Relaxed structures: TaS2

In a sheet of TaS2, one S atom in 24 was replaced by As, Br or Bi. All runs used one cell of 36 atoms, in which the atoms and the in-plane lattice relaxed.

A sheet of TaS2, relaxed in r2SCAN:
36
Lattice="-10.1524 5.8615 0 0 -11.723 0 0 0 16.0968" pbc="T T F"
S 0 -9.769 6.536
S -5.076 -6.838 6.536
S -1.692 -6.838 6.536
S -6.768 -3.908 6.536
S -3.384 -3.908 6.536
S 0 -3.908 6.536
S -8.46 -0.977 6.536
S -5.076 -0.977 6.536
S -1.692 -0.977 6.536
S -6.768 1.954 6.536
S -3.384 1.954 6.536
S -8.46 4.885 6.536
Ta -1.692 -8.792 8.048
Ta -6.768 -5.862 8.048
Ta -3.384 -5.862 8.048
Ta 0 -5.862 8.048
Ta -8.46 -2.931 8.048
Ta -5.076 -2.931 8.048
Ta -1.692 -2.931 8.048
Ta -6.768 0 8.048
Ta -3.384 0 8.048
Ta 0 0 8.048
Ta -8.46 2.931 8.048
Ta -5.076 2.931 8.048
S -3.384 -7.815 9.561
S 0 -7.815 9.561
S -8.46 -4.885 9.561
S -5.076 -4.885 9.561
S -1.692 -4.885 9.561
S -6.768 -1.954 9.561
S -3.384 -1.954 9.561
S 0 -1.954 9.561
S -8.46 0.977 9.561
S -5.076 0.977 9.561
S -1.692 0.977 9.561
S -6.768 3.908 9.561

A sheet of TaS2, relaxed in HISS:
36
Lattice="-10.0744 5.8164 0 0 -11.6329 0 0 0 16.0968" pbc="T T F"
S 0 -9.694 6.54
S -5.037 -6.786 6.54
S -1.679 -6.786 6.54
S -6.716 -3.878 6.54
S -3.358 -3.878 6.54
S 0 -3.878 6.54
S -8.395 -0.969 6.54
S -5.037 -0.969 6.54
S -1.679 -0.969 6.54
S -6.716 1.939 6.54
S -3.358 1.939 6.54
S -8.395 4.847 6.54
Ta -1.679 -8.725 8.048
Ta -6.716 -5.816 8.048
Ta -3.358 -5.816 8.048
Ta 0 -5.816 8.048
Ta -8.395 -2.908 8.048
Ta -5.037 -2.908 8.048
Ta -1.679 -2.908 8.048
Ta -6.716 0 8.048
Ta -3.358 0 8.048
Ta 0 0 8.048
Ta -8.395 2.908 8.048
Ta -5.037 2.908 8.048
S -3.358 -7.755 9.557
S 0 -7.755 9.557
S -8.395 -4.847 9.557
S -5.037 -4.847 9.557
S -1.679 -4.847 9.557
S -6.716 -1.939 9.557
S -3.358 -1.939 9.557
S 0 -1.939 9.557
S -8.395 0.969 9.557
S -5.037 0.969 9.557
S -1.679 0.969 9.557
S -6.716 3.878 9.557

A sheet of TaS2, relaxed in HSE06:
36
Lattice="-10.0774 5.8182 0 0 -11.6364 0 0 0 16.0968" pbc="T T F"
S 0 -9.697 6.527
S -5.039 -6.788 6.527
S -1.68 -6.788 6.527
S -6.718 -3.879 6.527
S -3.359 -3.879 6.527
S 0 -3.879 6.527
S -8.398 -0.97 6.527
S -5.039 -0.97 6.527
S -1.68 -0.97 6.527
S -6.718 1.939 6.527
S -3.359 1.939 6.527
S -8.398 4.848 6.527
Ta -1.68 -8.727 8.048
Ta -6.718 -5.818 8.048
Ta -3.359 -5.818 8.048
Ta 0 -5.818 8.048
Ta -8.398 -2.909 8.048
Ta -5.039 -2.909 8.048
Ta -1.68 -2.909 8.048
Ta -6.718 0 8.048
Ta -3.359 0 8.048
Ta 0 0 8.048
Ta -8.398 2.909 8.048
Ta -5.039 2.909 8.048
S -3.359 -7.758 9.569
S 0 -7.758 9.569
S -8.398 -4.848 9.569
S -5.039 -4.848 9.569
S -1.68 -4.848 9.569
S -6.718 -1.939 9.569
S -3.359 -1.939 9.569
S 0 -1.939 9.569
S -8.398 0.97 9.569
S -5.039 0.97 9.569
S -1.68 0.97 9.569
S -6.718 3.879 9.569

As substituting for S in a sheet of TaS2, 1 in 24, relaxed in r2SCAN:
36
Lattice="-10.1696 5.8714 0 0 -11.7428 0 0 0 16.0968" pbc="T T F"
S -3.412 -9.762 6.536
S -0.009 -9.78 6.528
S -5.122 -6.829 6.536
S -1.726 -6.843 6.536
S -6.771 -3.909 6.528
S -3.368 -3.891 6.536
S -8.475 -1.021 6.536
S -5.054 -0.971 6.536
S -1.658 -0.957 6.536
S -10.16 1.927 6.536
S -6.789 1.927 6.536
S -8.475 4.882 6.528
Ta -1.708 -8.799 8.042
Ta -0.006 -5.955 8.036
Ta -3.459 -5.825 8.036
Ta -5.072 -2.928 8.042
Ta -1.62 -2.899 8.036
Ta -6.774 -0.083 8.036
Ta -3.321 0.047 8.036
Ta -8.475 2.92 8.042
Ta -5.16 2.972 8.036
Ta -10.099 -5.831 8.057
Ta -6.85 -5.831 8.057
Ta -8.475 -3.017 8.057
S -3.409 -7.818 9.522
S -1.695 -4.893 9.512
S -3.371 -1.946 9.522
S -8.475 0.957 9.522
S -5.085 0.979 9.512
S -1.685 -10.746 9.565
S -0.011 -7.847 9.565
S -5.095 -4.875 9.565
S -6.769 -1.975 9.565
S -10.149 3.914 9.565
S -6.801 3.914 9.565
As -8.475 -4.893 9.838

As substituting for S in a sheet of TaS2, 1 in 24, relaxed in PBEsol:
36
Lattice="-9.9998 5.7734 0 0 -11.5468 0 0 0 16.0968" pbc="T T F"
S -3.349 -9.607 6.517
S -0.008 -9.618 6.507
S -5.025 -6.721 6.515
S -1.688 -6.729 6.517
S -6.659 -3.845 6.507
S -3.317 -3.834 6.517
S -8.333 -0.992 6.515
S -4.979 -0.956 6.517
S -1.641 -0.948 6.515
S -9.995 1.903 6.517
S -6.672 1.903 6.517
S -8.333 4.802 6.507
Ta -1.677 -8.654 8.042
Ta -9.961 -5.751 8.046
Ta -6.706 -5.751 8.046
Ta -0.002 -5.823 8.04
Ta -3.375 -5.747 8.04
Ta -8.333 -2.932 8.046
Ta -4.99 -2.881 8.042
Ta -1.623 -2.864 8.04
Ta -6.665 -0.049 8.04
Ta -3.291 0.026 8.04
Ta -8.333 2.875 8.042
Ta -5.044 2.91 8.04
S -1.667 -4.811 9.548
S -5 0.962 9.548
S -1.657 -10.568 9.58
S -3.347 -7.69 9.555
S -0.009 -7.714 9.58
S -5.01 -4.795 9.58
S -6.657 -1.941 9.58
S -3.32 -1.917 9.555
S -8.333 0.947 9.555
S -9.981 3.849 9.58
S -6.686 3.849 9.58
As -8.333 -4.811 9.827

As substituting for S in a sheet of TaS2, 1 in 24, relaxed in HISS (doubtful: the cells may differ in a second way, such as a distortion that only some of them made, so their differences needn't come from the stated change):
36
Lattice="-10.1439 5.8566 0 0 -11.7132 0 0 0 16.0968" pbc="T T F"
S -3.457 -9.68 6.534
S -0.044 -9.736 6.545
S -1.799 -6.808 6.534
S -6.719 -3.879 6.545
S -3.306 -3.823 6.534
S -4.964 -0.951 6.534
S -10.111 1.846 6.534
S -6.795 1.846 6.534
S -8.453 4.83 6.545
S -5.135 -6.796 6.564
S -8.453 -1.048 6.564
S -1.628 -0.94 6.564
Ta -0.093 -6.157 8.026
Ta -9.987 -5.766 8.036
Ta -6.92 -5.766 8.036
Ta -3.595 -5.626 8.026
Ta -8.453 -3.11 8.036
Ta -1.384 -2.858 8.026
Ta -6.67 -0.301 8.026
Ta -3.167 0.231 8.026
Ta -5.379 2.998 8.026
Ta -1.772 -8.738 8.072
Ta -4.991 -2.881 8.072
Ta -8.453 2.834 8.072
S -3.484 -7.749 9.443
S -1.691 -4.88 9.433
S -3.278 -1.893 9.443
S -8.453 0.857 9.443
S -5.072 0.976 9.433
S -1.631 -10.678 9.603
S -0.021 -7.89 9.603
S -5.132 -4.822 9.603
S -6.741 -2.034 9.603
S -10.063 3.927 9.603
S -6.844 3.927 9.603
As -8.453 -4.88 9.915

As substituting for S in a sheet of TaS2, 1 in 24, relaxed in HSE06 (doubtful: the cells may differ in a second way, such as a distortion that only some of them made, so their differences needn't come from the stated change):
36
Lattice="-10.1345 5.8512 0 0 -11.7023 0 0 0 16.0968" pbc="T T F"
S -3.447 -9.675 6.517
S -0.038 -9.73 6.538
S -5.124 -6.793 6.545
S -1.79 -6.805 6.517
S -6.718 -3.879 6.538
S -3.309 -3.824 6.517
S -8.445 -1.041 6.545
S -4.966 -0.954 6.517
S -1.632 -0.942 6.545
S -10.103 1.852 6.517
S -6.788 1.852 6.517
S -8.445 4.832 6.538
Ta -0.088 -6.131 8.025
Ta -10.001 -5.774 8.037
Ta -6.89 -5.774 8.037
Ta -3.576 -5.635 8.025
Ta -8.445 -3.08 8.037
Ta -1.403 -2.862 8.025
Ta -6.669 -0.279 8.025
Ta -3.18 0.216 8.025
Ta -5.353 2.989 8.025
Ta -1.779 -8.725 8.073
Ta -4.977 -2.873 8.073
Ta -8.445 2.821 8.073
S -3.475 -7.745 9.47
S -1.689 -4.876 9.453
S -3.281 -1.894 9.47
S -8.445 0.863 9.47
S -5.067 0.975 9.453
S -1.634 -10.668 9.615
S -0.024 -7.879 9.615
S -5.123 -4.816 9.615
S -6.732 -2.028 9.615
S -10.055 3.919 9.615
S -6.836 3.919 9.615
As -8.445 -4.876 9.907

Br substituting for S in a sheet of TaS2, 1 in 24, relaxed in r2SCAN:
36
Lattice="-10.2292 5.9058 0 0 -11.8117 0 0 0 16.0968" pbc="T T F"
S -3.379 -9.837 6.465
S -4.973 -6.972 6.533
S -1.694 -6.92 6.465
S -3.44 -3.932 6.465
S -1.847 -1.066 6.533
S -5.125 -1.014 6.465
S -8.524 -0.821 6.533
S -10.209 1.992 6.465
S -6.84 1.992 6.465
S -8.524 -6.845 6.727
S -10.19 -3.96 6.727
S -6.859 -3.96 6.727
Ta -1.827 -8.788 8.045
Ta -6.51 -6.084 7.982
Ta -4.992 -2.882 8.045
Ta -8.524 -2.596 7.982
Ta -0.309 -0.179 7.982
Ta -8.524 2.812 8.045
Ta -3.217 -5.766 8.052
Ta -0.218 -5.809 8.052
Ta -1.68 -3.19 8.052
Ta -6.602 0.097 8.052
Ta -3.602 0.14 8.052
Ta -5.14 2.716 8.052
S -3.453 -7.849 9.495
S -0.032 -7.845 9.523
S -5.073 -4.909 9.523
S -0.01 -2.011 9.523
S -6.788 -1.939 9.523
S -3.366 -1.944 9.495
S -8.524 0.934 9.495
S -1.746 0.997 9.523
S -6.81 3.895 9.523
Br -8.524 -4.922 9.656
S -1.705 -4.922 9.751
S -5.115 0.984 9.751

Br substituting for S in a sheet of TaS2, 1 in 24, relaxed in PBEsol:
36
Lattice="-10.0457 5.7999 0 0 -11.5998 0 0 0 16.0968" pbc="T T F"
S -3.329 -9.67 6.455
S -4.896 -6.84 6.494
S -1.661 -6.782 6.455
S -3.368 -3.87 6.455
S -5.036 -0.982 6.455
S -1.802 -1.04 6.494
S -8.371 -0.82 6.494
S -10.039 1.952 6.455
S -6.704 1.952 6.455
S -8.371 -6.719 6.701
S -10.004 -3.89 6.701
S -6.738 -3.89 6.701
Ta -1.771 -8.644 8.032
Ta -6.405 -5.968 8.017
Ta -3.222 -5.711 8.041
Ta -0.14 -5.735 8.041
Ta -1.661 -3.054 8.041
Ta -4.927 -2.844 8.032
Ta -8.371 -2.563 8.017
Ta -0.292 -0.168 8.017
Ta -6.557 0.065 8.041
Ta -3.475 0.089 8.041
Ta -5.037 2.746 8.041
Ta -8.371 2.789 8.032
S -3.385 -7.712 9.536
S -3.312 -1.912 9.536
S -8.371 0.925 9.536
S -0.04 -7.699 9.564
Br -8.371 -4.833 9.635
S -4.973 -4.816 9.564
S -0.01 -1.985 9.564
S -6.657 -1.899 9.564
S -1.724 0.984 9.564
S -6.687 3.815 9.564
S -1.674 -4.833 9.703
S -5.023 0.967 9.703

Br substituting for S in a sheet of TaS2, 1 in 24, relaxed in HISS:
36
Lattice="-10.184 5.8797 0 0 -11.7595 0 0 0 16.0968" pbc="T T F"
S -3.356 -9.793 6.469
S -4.944 -6.945 6.549
S -1.684 -6.896 6.469
S -3.433 -3.913 6.469
S -1.845 -1.065 6.549
S -5.105 -1.017 6.469
S -8.487 -0.809 6.549
S -10.159 1.99 6.469
S -6.815 1.99 6.469
S -8.487 -6.816 6.744
S -10.146 -3.942 6.744
S -6.827 -3.942 6.744
Ta -1.836 -8.74 8.048
Ta -6.467 -6.066 7.977
Ta -4.954 -2.86 8.048
Ta -8.487 -2.568 7.977
Ta -0.322 -0.186 7.977
Ta -8.487 2.78 8.048
Ta -0.243 -5.767 8.055
Ta -3.176 -5.726 8.055
Ta -1.674 -3.206 8.055
Ta -6.547 0.113 8.055
Ta -3.613 0.154 8.055
Ta -5.116 2.674 8.055
S -3.44 -7.813 9.483
S -0.035 -7.813 9.508
S -5.052 -4.883 9.508
S -0.005 -2.003 9.508
S -6.755 -1.934 9.508
S -3.349 -1.934 9.483
S -8.487 0.927 9.483
S -1.737 0.997 9.508
S -6.784 3.877 9.508
Br -8.487 -4.9 9.623
S -1.697 -4.9 9.763
S -5.092 0.98 9.763

Br substituting for S in a sheet of TaS2, 1 in 24, relaxed in HSE06:
36
Lattice="-10.1793 5.877 0 0 -11.7541 0 0 0 16.0968" pbc="T T F"
S -3.362 -9.789 6.457
S -4.941 -6.943 6.532
S -1.686 -6.886 6.457
S -3.424 -3.912 6.457
S -1.845 -1.065 6.532
S -5.1 -1.009 6.457
S -8.483 -0.808 6.532
S -10.159 1.983 6.457
S -6.807 1.983 6.457
S -8.483 -6.812 6.732
S -10.141 -3.94 6.732
S -6.825 -3.94 6.732
Ta -1.833 -8.737 8.042
Ta -6.466 -6.062 7.986
Ta -4.954 -2.86 8.042
Ta -8.483 -2.569 7.986
Ta -0.32 -0.185 7.986
Ta -8.483 2.782 8.042
Ta -0.228 -5.779 8.053
Ta -3.195 -5.729 8.053
Ta -1.667 -3.184 8.053
Ta -6.559 0.098 8.053
Ta -3.591 0.148 8.053
Ta -5.119 2.693 8.053
S -3.442 -7.808 9.497
S -0.037 -7.809 9.527
S -5.048 -4.879 9.527
S -0.005 -2.005 9.527
S -6.749 -1.932 9.527
S -3.344 -1.931 9.497
S -8.483 0.923 9.497
S -1.738 0.998 9.527
S -6.782 3.872 9.527
Br -8.483 -4.898 9.635
S -1.697 -4.898 9.759
S -5.09 0.98 9.759

Bi substituting for S in a sheet of TaS2, 1 in 24, relaxed in r2SCAN:
36
Lattice="-10.1781 5.8764 0 0 -11.7527 0 0 0 16.0968" pbc="T T F"
S -0.044 -9.768 6.539
S -3.461 -9.723 6.512
S -5.152 -6.819 6.53
S -1.792 -6.832 6.512
S -6.741 -3.892 6.539
S -3.324 -3.847 6.512
S -8.482 -1.052 6.53
S -4.993 -0.955 6.512
S -1.633 -0.943 6.53
S -10.151 1.864 6.512
S -6.813 1.864 6.512
S -8.482 4.846 6.539
Ta -0.075 -6.127 8.016
Ta -10.071 -5.815 8.015
Ta -6.892 -5.815 8.015
Ta -3.572 -5.686 8.016
Ta -8.482 -3.062 8.015
Ta -1.442 -2.878 8.016
Ta -6.71 -0.25 8.016
Ta -3.213 0.19 8.016
Ta -5.343 2.998 8.016
Ta -1.786 -8.763 8.056
Ta -4.999 -2.886 8.056
Ta -8.482 2.834 8.056
S -3.479 -7.785 9.469
S -1.696 -4.897 9.45
S -3.306 -1.909 9.469
S -8.482 0.879 9.469
S -5.089 0.979 9.45
S -1.648 -10.713 9.596
S -0.028 -7.907 9.596
S -5.137 -4.837 9.596
S -6.757 -2.03 9.596
S -10.102 3.929 9.596
S -6.862 3.929 9.596
Bi -8.482 -4.897 10.271

Bi substituting for S in a sheet of TaS2, 1 in 24, relaxed in PBEsol:
36
Lattice="-9.9857 5.7652 0 0 -11.5305 0 0 0 16.0968" pbc="T T F"
S -3.38 -9.568 6.503
S -0.034 -9.589 6.505
S -5.022 -6.71 6.492
S -1.725 -6.702 6.503
S -6.623 -3.824 6.505
S -3.277 -3.803 6.503
S -8.321 -0.994 6.492
S -4.932 -0.937 6.503
S -1.636 -0.944 6.492
S -9.976 1.857 6.503
S -6.666 1.857 6.503
S -8.321 4.765 6.505
Ta -1.726 -8.612 8.04
Ta -0.034 -5.904 8.036
Ta -9.954 -5.747 7.994
Ta -6.689 -5.747 7.994
Ta -3.431 -5.666 8.036
Ta -8.321 -2.919 7.994
Ta -4.931 -2.847 8.04
Ta -1.527 -2.843 8.036
Ta -6.623 -0.138 8.036
Ta -3.226 0.099 8.036
Ta -8.321 2.811 8.04
Ta -5.13 2.922 8.036
S -3.379 -7.658 9.531
S -1.664 -4.804 9.526
S -3.279 -1.893 9.531
S -8.321 0.903 9.531
S -4.993 0.961 9.526
S -1.621 -10.524 9.59
S -0.018 -7.748 9.59
S -5.036 -4.758 9.59
S -6.639 -1.982 9.59
S -9.924 3.858 9.59
S -6.719 3.858 9.59
Bi -8.321 -4.804 10.229

Bi substituting for S in a sheet of TaS2, 1 in 24, relaxed in HISS (doubtful: the cells may differ in a second way, such as a distortion that only some of them made, so their differences needn't come from the stated change):
36
Lattice="-10.1338 5.8507 0 0 -11.7015 0 0 0 16.0968" pbc="T T F"
S -3.459 -9.666 6.52
S -0.058 -9.718 6.541
S -5.142 -6.782 6.547
S -1.804 -6.798 6.52
S -6.697 -3.867 6.541
S -3.297 -3.815 6.52
S -8.445 -1.062 6.547
S -4.952 -0.947 6.52
S -1.614 -0.932 6.547
S -10.1 1.837 6.52
S -6.789 1.837 6.52
S -8.445 4.808 6.541
Ta -0.093 -6.159 8.014
Ta -9.984 -5.764 8.011
Ta -6.906 -5.764 8.011
Ta -3.598 -5.616 8.014
Ta -8.445 -3.098 8.011
Ta -1.376 -2.852 8.014
Ta -6.663 -0.308 8.014
Ta -3.158 0.235 8.014
Ta -5.38 2.999 8.014
Ta -1.789 -8.718 8.065
Ta -4.967 -2.868 8.065
Ta -8.445 2.81 8.065
S -3.488 -7.738 9.443
S -1.689 -4.876 9.419
S -3.268 -1.887 9.443
S -8.445 0.849 9.443
S -5.067 0.975 9.419
S -1.632 -10.66 9.601
S -0.029 -7.883 9.601
S -5.123 -4.81 9.601
S -6.727 -2.032 9.601
S -10.048 3.916 9.601
S -6.841 3.916 9.601
Bi -8.445 -4.876 10.278

Bi substituting for S in a sheet of TaS2, 1 in 24, relaxed in HSE06 (doubtful: the cells may differ in a second way, such as a distortion that only some of them made, so their differences needn't come from the stated change):
36
Lattice="-10.118 5.8416 0 0 -11.6833 0 0 0 16.0968" pbc="T T F"
S -3.45 -9.655 6.504
S -0.054 -9.705 6.532
S -5.125 -6.777 6.523
S -1.795 -6.789 6.504
S -6.691 -3.863 6.532
S -3.296 -3.814 6.504
S -8.432 -1.049 6.523
S -4.95 -0.947 6.504
S -1.621 -0.936 6.523
S -10.087 1.84 6.504
S -6.777 1.84 6.504
S -8.432 4.806 6.532
Ta -0.087 -6.127 8.015
Ta -9.994 -5.77 8.007
Ta -6.87 -5.77 8.007
Ta -3.576 -5.623 8.015
Ta -8.432 -3.064 8.007
Ta -1.396 -2.854 8.015
Ta -6.658 -0.285 8.015
Ta -3.169 0.218 8.015
Ta -5.35 2.988 8.015
Ta -1.794 -8.7 8.065
Ta -4.952 -2.859 8.065
Ta -8.432 2.797 8.065
S -1.686 -4.868 9.443
S -5.059 0.974 9.443
S -3.475 -7.73 9.472
S -3.27 -1.888 9.472
S -8.432 0.855 9.472
S -1.631 -10.643 9.611
S -0.03 -7.87 9.611
S -5.114 -4.802 9.611
S -6.715 -2.028 9.611
S -10.033 3.909 9.611
S -6.831 3.909 9.611
Bi -8.432 -4.868 10.277
